Relaxed structures from a DFT study of Sb on Sn's site in free-standing monolayer SnO

They can include metastable forms and reference structures, such as a clean host or a free molecule. Learned potentials proposed many of the starting structures, and made any amorphous part.

A slab (O50SbSn49, charge -2, net moment 1 μB), relaxed in HSE06:
100
Lattice="18.8887 0 0 0 18.8887 0 0 0 18" pbc="T T F"
Sn 2.012 16.807 7.284
Sn 2.085 13.243 7.627
Sn 1.875 9.313 7.703
Sn 17.009 9.611 7.713
Sn 5.789 13.028 7.726
Sn 17.163 13.392 7.744
Sn 16.995 16.909 7.683
Sn 13.316 1.802 7.83
Sn 9.592 1.891 7.822
Sn 5.595 2.024 7.846
Sn 9.597 5.719 7.797
Sn 13.297 5.759 7.792
Sn 16.762 5.788 7.791
Sn 5.646 9.193 7.764
Sn 9.427 9.321 7.773
Sn 13.225 9.695 7.753
Sn 9.273 13.12 7.808
Sn 13.103 13.21 7.811
Sn 13.141 16.825 7.848
Sn 9.4 17.004 7.831
Sn 1.67 5.528 7.861
Sn 5.576 5.5 7.861
Sn 5.643 17.045 8.025
Sn 1.793 1.38 8.051
Sn 17.057 1.755 8.169
O 0.179 16.678 8.265
O 2.828 18.404 8.358
O 3.614 2.235 8.678
O 1.907 11.262 8.735
O 15.159 13.265 8.726
O 2.461 15.24 8.659
O 13.282 3.768 8.842
O 7.665 5.67 8.833
O 18.617 5.912 8.822
O 13.306 7.838 8.814
O 15.151 9.81 8.839
O 3.9 12.97 8.752
O 5.767 14.914 8.798
O 9.671 3.877 8.907
O 1.836 7.472 8.948
O 16.794 7.766 8.88
O 7.516 9.162 8.896
O 3.747 9.307 8.881
O 18.881 9.443 8.859
O 11.339 9.541 8.886
O 5.736 11.099 8.879
O 9.287 11.143 8.907
O 17.223 11.549 8.874
O 0.321 13.431 8.882
O 9.271 15.094 8.91
O 16.793 18.61 8.862
O 13.211 18.752 8.917
O 11.439 1.857 9.033
O 7.816 1.953 8.998
O 16.794 4.01 8.989
O 3.657 5.483 8.991
O 11.551 5.788 9.015
O 5.57 7.353 9.022
O 11.062 13.13 8.953
O 14.933 16.731 8.988
O 11.281 16.868 9.028
O 7.523 17.119 9.009
O 9.547 18.858 8.969
O 5.667 0.342 9.146
O 15.092 1.816 9.105
O 5.811 3.758 9.093
O 9.578 7.536 9.056
O 13.15 11.495 9.12
O 7.543 13.058 9.126
O 13.051 14.884 9.094
O 17.077 15.121 9.08
O 14.946 5.835 9.157
O 1.438 3.967 9.288
Sn 0.247 15.353 9.88
O 4.641 16.909 9.856
O 18.038 2.046 10.035
Sn 18.763 7.653 10.045
Sn 3.784 11.196 9.972
Sn 0.164 11.45 9.989
Sn 7.694 3.808 10.101
Sn 11.478 3.809 10.101
Sn 3.673 7.401 10.112
Sn 7.563 7.4 10.112
Sn 11.472 7.674 10.101
Sn 15.048 7.799 10.094
Sn 7.503 11.1 10.12
Sn 11.196 11.314 10.129
Sn 15.197 11.537 10.052
Sn 3.975 14.93 10.125
Sn 15.117 14.989 10.125
Sn 7.489 15.051 10.122
Sn 15.124 18.67 10.126
Sn 11.389 18.824 10.14
Sn 7.624 0.125 10.163
Sn 3.38 3.688 10.175
Sn 15.03 3.806 10.175
Sn 11.166 15.001 10.151
Sn 3.844 18.773 10.171
Sn 18.499 4.138 10.379
Sb 0.654 0.861 10.716

A slab (O50SbSn49, charge +1), relaxed in rev-vdW-DF2:
100
Lattice="19.0771 0 0 0 19.0771 0 0 0 18" pbc="T T F"
Sn 9.612 1.813 7.815
Sn 13.503 1.754 7.805
Sn 5.636 1.973 7.804
Sn 17.201 1.999 7.766
Sn 1.749 2.131 7.761
Sn 9.674 5.533 7.814
Sn 5.797 5.623 7.816
Sn 13.369 5.699 7.826
Sn 1.829 5.887 7.844
Sn 5.893 9.405 7.83
Sn 9.55 9.528 7.825
Sn 13.191 9.661 7.832
Sn 17.233 13.202 7.849
Sn 5.73 13.354 7.828
Sn 9.41 13.532 7.819
Sn 13.267 13.466 7.822
Sn 17.334 16.936 7.765
Sn 1.898 17.051 7.769
Sn 13.427 17.114 7.808
Sn 5.58 17.31 7.807
Sn 9.451 17.274 7.817
Sn 17.03 5.927 7.851
Sn 2.013 9.461 7.872
Sn 17.049 9.627 7.872
Sn 2.053 13.138 7.854
O 1.676 0.082 8.779
O 17.423 18.971 8.79
O 11.614 1.73 8.936
O 7.604 1.889 8.871
O 3.577 2.03 8.923
O 13.505 3.665 8.917
O 17.123 3.931 8.895
O 3.805 5.727 8.918
O 9.641 7.482 8.889
O 13.24 7.688 8.907
O 19.066 9.547 8.911
O 5.858 11.364 8.916
O 9.457 11.571 8.884
O 15.252 13.369 8.925
O 1.974 15.12 8.907
O 5.593 15.388 8.911
O 15.494 17.051 8.912
O 11.454 17.205 8.873
O 15.451 1.767 9.026
O 1.707 4.001 9
O 7.767 5.509 8.95
O 18.921 5.947 9.006
O 5.903 7.455 9.028
O 4.021 9.384 8.997
O 15.049 9.694 9.015
O 13.168 11.623 9.017
O 0.148 13.131 8.994
O 11.304 13.571 8.97
O 17.363 15.08 9.019
O 3.646 17.285 9.037
O 7.456 17.35 8.953
O 9.529 0.008 9.124
O 5.529 0.159 9.068
O 18.981 1.982 9.147
O 9.685 3.613 9.073
O 5.671 3.771 9.098
O 11.561 5.563 9.077
O 15.173 5.798 9.129
O 16.982 7.815 9.109
O 7.762 9.439 9.116
O 11.336 9.614 9.125
O 2.087 11.263 9.126
O 3.926 13.254 9.123
O 7.536 13.49 9.09
O 13.387 15.324 9.106
O 9.385 15.466 9.063
O 0.121 17.072 9.145
O 13.541 18.921 9.082
O 1.929 7.668 9.181
O 17.127 11.426 9.184
Sb 0.014 19.066 9.954
Sn 3.648 0.128 10.14
Sn 15.434 18.939 10.142
Sn 7.546 0.088 10.19
Sn 11.596 3.643 10.185
Sn 7.693 3.699 10.182
Sn 15.291 3.803 10.176
Sn 3.718 3.889 10.167
Sn 18.946 4.023 10.203
Sn 7.786 7.465 10.177
Sn 3.941 7.551 10.215
Sn 11.434 7.589 10.179
Sn 15.078 7.764 10.225
Sn 18.995 7.762 10.237
Sn 0.067 11.326 10.239
Sn 4.007 11.3 10.226
Sn 7.664 11.463 10.181
Sn 15.122 11.536 10.219
Sn 11.299 11.598 10.181
Sn 0.138 15.043 10.207
Sn 3.809 15.249 10.179
Sn 15.346 15.2 10.173
Sn 7.487 15.422 10.188
Sn 11.37 15.39 10.187
Sn 11.517 19.001 10.189

A slab (O50SbSn49, net moment 1 μB), relaxed in rev-vdW-DF2:
100
Lattice="19.0771 0 0 0 19.0771 0 0 0 18" pbc="T T F"
Sn 2.022 17.024 7.672
Sn 17.05 17.026 7.673
Sn 1.807 5.764 7.846
Sn 17.274 5.766 7.845
Sn 5.716 9.448 7.839
Sn 13.359 9.444 7.838
Sn 1.893 9.71 7.845
Sn 17.187 9.708 7.844
Sn 5.93 13.318 7.845
Sn 13.148 13.314 7.846
Sn 2.028 13.388 7.788
Sn 17.046 13.386 7.788
Sn 1.791 1.706 7.853
Sn 17.286 1.708 7.853
Sn 5.619 1.9 7.93
Sn 13.458 1.904 7.93
Sn 9.538 2.093 7.915
Sn 9.536 5.616 7.896
Sn 5.488 5.653 7.888
Sn 13.586 5.654 7.888
Sn 9.537 9.287 7.854
Sn 9.54 13.304 7.902
Sn 5.885 17.277 7.949
Sn 13.193 17.279 7.95
Sn 9.541 17.311 7.973
O 19.074 16.5 8.117
O 19.075 13.434 8.803
O 1.767 3.711 8.858
O 17.313 3.714 8.858
O 7.444 5.618 8.924
O 11.628 5.619 8.922
O 1.829 7.776 8.943
O 17.253 7.775 8.944
O 9.538 11.234 8.924
O 7.582 2.088 9.017
O 11.495 2.091 9.016
O 7.635 9.293 9.022
O 11.438 9.29 9.02
O 3.804 9.615 9.005
O 15.274 9.61 9.002
O 0.002 9.774 9.05
O 5.88 11.347 8.984
O 13.197 11.341 8.984
O 4.049 13.339 8.956
O 15.026 13.334 8.96
O 2.143 15.247 8.997
O 16.928 15.247 8.994
O 5.94 15.282 8.968
O 9.541 15.312 9.011
O 13.139 15.281 8.965
O 9.54 0.239 9.079
O 3.589 1.708 9.069
O 15.488 1.713 9.069
O 5.438 3.753 9.115
O 13.638 3.758 9.116
O 15.508 5.715 9.147
O 0.003 5.778 9.134
O 5.556 7.554 9.054
O 13.518 7.552 9.058
O 1.982 11.613 9.088
O 17.094 11.608 9.088
O 4.023 17.194 9.077
O 15.051 17.196 9.082
O 1.705 18.72 9.1
O 17.369 18.722 9.1
O 5.769 0.132 9.228
O 13.308 0.137 9.227
O 0 1.676 9.172
O 3.571 5.713 9.151
O 9.535 7.372 9.163
O 7.755 13.278 9.187
O 11.325 13.275 9.188
O 7.722 17.323 9.249
O 9.537 3.923 9.286
O 11.359 17.324 9.251
Sn 19.075 15.367 9.928
Sn 3.563 3.73 10.224
Sn 15.515 3.734 10.223
Sn 0.001 3.755 10.19
Sn 7.535 7.464 10.215
Sn 11.537 7.463 10.216
Sn 3.682 7.693 10.217
Sn 15.396 7.691 10.216
Sn 0.002 7.791 10.196
Sn 7.702 11.275 10.206
Sn 11.375 11.272 10.206
Sn 3.928 11.496 10.187
Sn 15.148 11.489 10.187
Sn 0 11.677 10.188
Sn 3.992 15.242 10.172
Sn 15.083 15.241 10.173
Sn 7.676 0.193 10.328
Sn 11.402 0.195 10.328
Sn 7.504 3.868 10.266
Sn 11.57 3.87 10.265
Sn 7.714 15.27 10.279
Sn 11.367 15.269 10.279
Sb -0.001 18.842 10.296
Sn 3.801 18.975 10.293
Sn 15.275 18.979 10.294

A slab (O50SbSn49, charge -1), relaxed in rev-vdW-DF2:
100
Lattice="19.0771 0 0 0 19.0771 0 0 0 18" pbc="T T F"
Sn 2.055 16.896 7.445
Sn 1.871 1.414 7.848
Sn 2.121 13.284 7.843
Sn 17.289 17.076 7.809
Sn 5.744 9.308 7.933
Sn 1.851 9.407 7.896
Sn 17.358 13.496 7.915
Sn 13.403 1.761 8.018
Sn 9.616 1.934 8.023
Sn 5.663 2.034 7.998
Sn 1.638 5.579 7.995
Sn 5.629 5.579 7.988
Sn 9.726 5.705 8.008
Sn 13.461 5.769 8.031
Sn 16.929 5.877 8.026
Sn 9.611 9.422 7.974
Sn 17.121 9.694 7.968
Sn 13.377 9.771 7.988
Sn 5.843 13.15 7.962
Sn 9.391 13.309 7.994
Sn 13.266 13.456 7.974
Sn 13.276 17.116 7.988
Sn 9.384 17.211 8.02
Sn 17.221 1.993 8.208
Sn 5.663 17.205 8.225
O 2.942 18.59 8.299
O 0.3 17.064 8.66
O 3.613 2.116 8.903
O 15.334 13.504 8.938
O 2.42 15.339 8.902
O 7.727 5.679 9.002
O 13.451 7.842 9.036
O 3.792 9.377 9.033
O 1.913 11.33 9.001
O 3.93 13.064 9.029
O 15.29 17.078 8.98
O 13.463 3.698 9.079
O 16.961 3.988 9.145
O 3.628 5.576 9.082
O 18.797 5.916 9.1
O 7.675 9.267 9.077
O 19.006 9.547 9.109
O 5.819 11.183 9.127
O 9.48 11.31 9.097
O 17.324 11.67 9.116
O 11.254 13.391 9.129
O 0.304 13.51 9.077
O 5.795 15.042 9.071
O 9.345 15.275 9.132
O 11.32 17.123 9.141
O 17.359 18.823 9.074
O 9.515 0.028 9.193
O 15.316 1.701 9.174
O 11.521 1.831 9.233
O 7.749 2.036 9.154
O 9.745 3.873 9.208
O 5.658 7.43 9.191
O 1.799 7.573 9.151
O 9.722 7.559 9.244
O 16.939 7.813 9.158
O 11.514 9.629 9.186
O 15.263 9.881 9.176
O 13.265 15.249 9.247
O 17.352 15.327 9.189
O 5.693 0.306 9.288
O 1.459 3.848 9.315
O 5.712 3.828 9.306
O 11.7 5.75 9.268
O 13.308 11.691 9.268
O 7.639 13.185 9.339
O 7.545 17.27 9.303
O 13.348 18.924 9.253
O 15.111 5.825 9.467
Sb 0.117 0.137 10.049
O 4.577 17.094 10.035
O 18.204 1.973 10.127
Sn 0.328 15.441 10.135
Sn 3.839 11.247 10.228
Sn 0.128 11.53 10.25
Sn 3.759 19.025 10.245
Sn 3.484 3.736 10.293
Sn 7.678 3.863 10.333
Sn 3.701 7.481 10.282
Sn 7.662 7.464 10.299
Sn 18.956 7.712 10.314
Sn 7.648 11.213 10.342
Sn 11.364 11.511 10.346
Sn 15.324 11.726 10.299
Sn 11.294 15.263 10.334
Sn 15.344 15.294 10.253
Sn 15.371 18.899 10.301
Sn 7.606 0.148 10.402
Sn 11.597 3.781 10.368
Sn 15.203 3.803 10.415
Sn 11.604 7.697 10.36
Sn 15.176 7.857 10.398
Sn 4 15.078 10.393
Sn 7.555 15.204 10.389
Sn 11.414 19.007 10.379
Sn 18.795 4.028 10.555

A slab (O50SbSn49, charge -2, net moment 1 μB), relaxed in r2SCAN+rVV10:
100
Lattice="18.7767 0 0 0 18.7767 0 0 0 18" pbc="T T F"
Sn 2.016 16.724 7.301
Sn 1.86 9.279 7.737
Sn 2.075 13.175 7.661
Sn 16.889 16.822 7.691
Sn 13.239 5.732 7.848
Sn 5.622 9.152 7.799
Sn 9.381 9.26 7.832
Sn 13.158 9.624 7.822
Sn 16.917 9.564 7.774
Sn 5.767 12.972 7.762
Sn 17.068 13.327 7.786
Sn 13.249 1.8 7.862
Sn 9.513 1.914 7.869
Sn 5.576 2.021 7.913
Sn 1.666 5.456 7.909
Sn 5.534 5.471 7.912
Sn 9.539 5.672 7.861
Sn 16.7 5.75 7.855
Sn 9.242 13.051 7.854
Sn 13.021 13.146 7.862
Sn 13.059 16.755 7.879
Sn 9.33 16.932 7.875
Sn 1.763 1.41 8.11
Sn 5.598 16.968 8.07
Sn 16.969 1.781 8.176
O 0.182 16.609 8.284
O 2.833 18.303 8.383
O 2.43 15.162 8.707
O 3.614 2.142 8.842
O 1.907 11.215 8.789
O 3.883 12.917 8.802
O 15.059 13.208 8.784
O 13.221 3.754 8.894
O 7.598 5.614 8.898
O 18.543 5.843 8.927
O 16.737 7.714 8.948
O 13.238 7.773 8.904
O 3.732 9.264 8.917
O 0 9.42 8.925
O 15.072 9.73 8.928
O 5.71 11.049 8.917
O 17.103 11.495 8.945
O 0.313 13.361 8.921
O 5.74 14.834 8.857
O 9.234 15.015 8.948
O 16.729 18.521 8.875
O 9.456 0.025 9.027
O 7.699 1.985 9.029
O 9.602 3.848 9.005
O 16.72 3.971 9.045
O 3.606 5.463 9.038
O 1.821 7.448 8.974
O 7.476 9.118 8.958
O 11.277 9.462 8.964
O 9.255 11.082 8.968
O 11.018 13.065 9.03
O 14.873 16.658 8.993
O 13.145 18.658 8.977
O 15.015 1.812 9.143
O 11.379 1.861 9.065
O 11.481 5.743 9.071
O 5.536 7.314 9.071
O 9.507 7.474 9.127
O 12.969 14.847 9.132
O 16.985 15.052 9.114
O 11.192 16.819 9.076
O 7.486 17.015 9.088
O 5.65 0.309 9.171
O 5.697 3.758 9.215
O 14.893 5.796 9.216
O 13.08 11.42 9.174
O 7.515 12.99 9.169
O 1.457 3.847 9.318
Sn 0.273 15.303 9.917
O 4.606 16.815 9.904
Sn 3.77 11.146 10.027
O 17.886 2.004 10.083
Sn 18.682 7.618 10.118
Sn 0.169 11.407 10.057
Sn 15.118 11.484 10.125
Sn 7.566 0.136 10.229
Sn 7.622 3.799 10.193
Sn 11.428 3.783 10.171
Sn 14.962 3.776 10.241
Sn 3.637 7.383 10.161
Sn 7.507 7.359 10.182
Sn 11.406 7.612 10.185
Sn 14.991 7.752 10.177
Sn 7.464 11.05 10.18
Sn 11.14 11.248 10.206
Sn 3.946 14.843 10.185
Sn 11.097 14.947 10.211
Sn 15.04 14.935 10.17
Sn 7.45 14.981 10.183
Sn 15.075 18.578 10.166
Sn 3.799 18.697 10.216
Sn 11.321 18.742 10.198
Sn 3.429 3.68 10.267
Sn 18.433 4.07 10.45
Sb 0.553 0.703 10.699

A slab (O50SbSn49, charge -2, net moment 1 μB), relaxed in rev-vdW-DF2:
100
Lattice="19.0771 0 0 0 19.0771 0 0 0 18" pbc="T T F"
Sn 17.099 1.807 7.42
Sn 2.062 1.852 7.409
Sn 2.059 17.225 7.409
Sn 17.095 17.27 7.422
Sn 5.935 1.969 7.602
Sn 5.645 5.869 7.643
Sn 5.644 13.207 7.642
Sn 5.934 17.108 7.603
Sn 13.18 1.967 7.694
Sn 9.526 2.075 7.684
Sn 1.806 5.499 7.685
Sn 9.549 5.989 7.708
Sn 5.464 9.539 7.71
Sn 9.551 13.089 7.708
Sn 1.803 13.579 7.686
Sn 9.528 17.001 7.684
Sn 13.182 17.11 7.696
Sn 17.137 5.518 7.752
Sn 13.491 5.786 7.832
Sn 1.677 9.539 7.757
Sn 9.59 9.539 7.75
Sn 13.593 9.539 7.833
Sn 17.32 9.538 7.807
Sn 13.493 13.292 7.835
Sn 17.135 13.56 7.755
O 0.008 2.237 7.98
O 0.006 16.84 7.981
O 12.565 0 8.228
O 2.183 -0.001 8.52
O 9.463 -0.001 8.631
O 17.306 0 8.58
O 5.99 0.001 8.66
O 4.117 1.932 8.741
O 5.839 3.979 8.722
O 7.493 9.54 8.694
O 5.837 15.096 8.721
O 4.119 17.145 8.745
O 16.889 3.466 8.788
O 9.477 4.128 8.814
O 3.744 5.691 8.813
O 7.561 6.03 8.782
O 1.706 7.45 8.768
O 17.316 7.524 8.832
O 1.704 11.627 8.767
O 17.316 11.551 8.832
O 7.563 13.048 8.779
O 3.741 13.385 8.81
O 9.478 14.949 8.815
O 16.888 15.613 8.793
O 2.047 3.604 8.861
O 18.987 5.366 8.938
O 11.481 5.94 8.856
O 5.487 7.738 8.946
O 3.468 9.54 8.947
O 11.616 9.539 8.856
O 5.487 11.341 8.947
O 11.483 13.138 8.858
O 18.986 13.712 8.941
O 2.047 15.475 8.86
O 7.735 2.065 8.97
O 11.294 2.155 8.967
O 13.32 3.984 9.029
O 15.394 5.684 9.049
O 15.517 9.538 9.027
O 13.322 15.093 9.032
O 11.295 16.922 8.968
O 7.733 17.011 8.968
O 14.759 1.65 9.11
O 13.56 7.674 9.058
O 9.555 7.806 9.068
O 9.556 11.272 9.069
O 13.561 11.402 9.059
O 15.394 13.393 9.055
O 14.758 17.429 9.114
O 0.013 9.538 9.188
Sn 3.893 0 9.818
Sn 19.053 3.33 9.793
Sn 19.051 15.748 9.795
Sn 11.293 0 9.909
Sn 7.707 -0.001 9.974
Sn 3.921 3.742 9.956
Sn 7.626 4.034 9.994
Sn 3.585 7.56 10.033
Sn 7.509 7.773 10.044
Sn 7.51 11.306 10.043
Sn 3.584 11.518 10.032
Sn 7.625 15.042 9.993
Sn 3.92 15.334 9.956
Sn 15.191 3.577 10.134
Sn 11.378 4.018 10.084
Sn 19.065 7.424 10.098
Sn 11.545 7.719 10.129
Sn 11.546 11.357 10.13
Sn 19.064 11.652 10.099
Sn 11.378 15.06 10.086
Sn 15.189 15.502 10.138
Sn 15.476 7.574 10.165
Sn 15.476 11.5 10.166
Sn 14.664 0.003 10.503
Sb 17.661 0.002 10.591
